Relaxed crystal structures

Cu3NbTe2Se2 (Cmm2), relaxed in HSE06:
{"group": "Cmm2", "cell": {"a": 8.187, "b": 8.472, "c": 5.87}, "sites": [["Cu", "2a", 0, 0, 0], ["Cu", "4c", 0.25, 0.25, 0.4887], ["Nb", "2a", 0, 0, 0.4934], ["Te", "4d", 0.2634, 0, 0.7512], ["Se", "4e", 0, 0.2336, 0.2543]]}
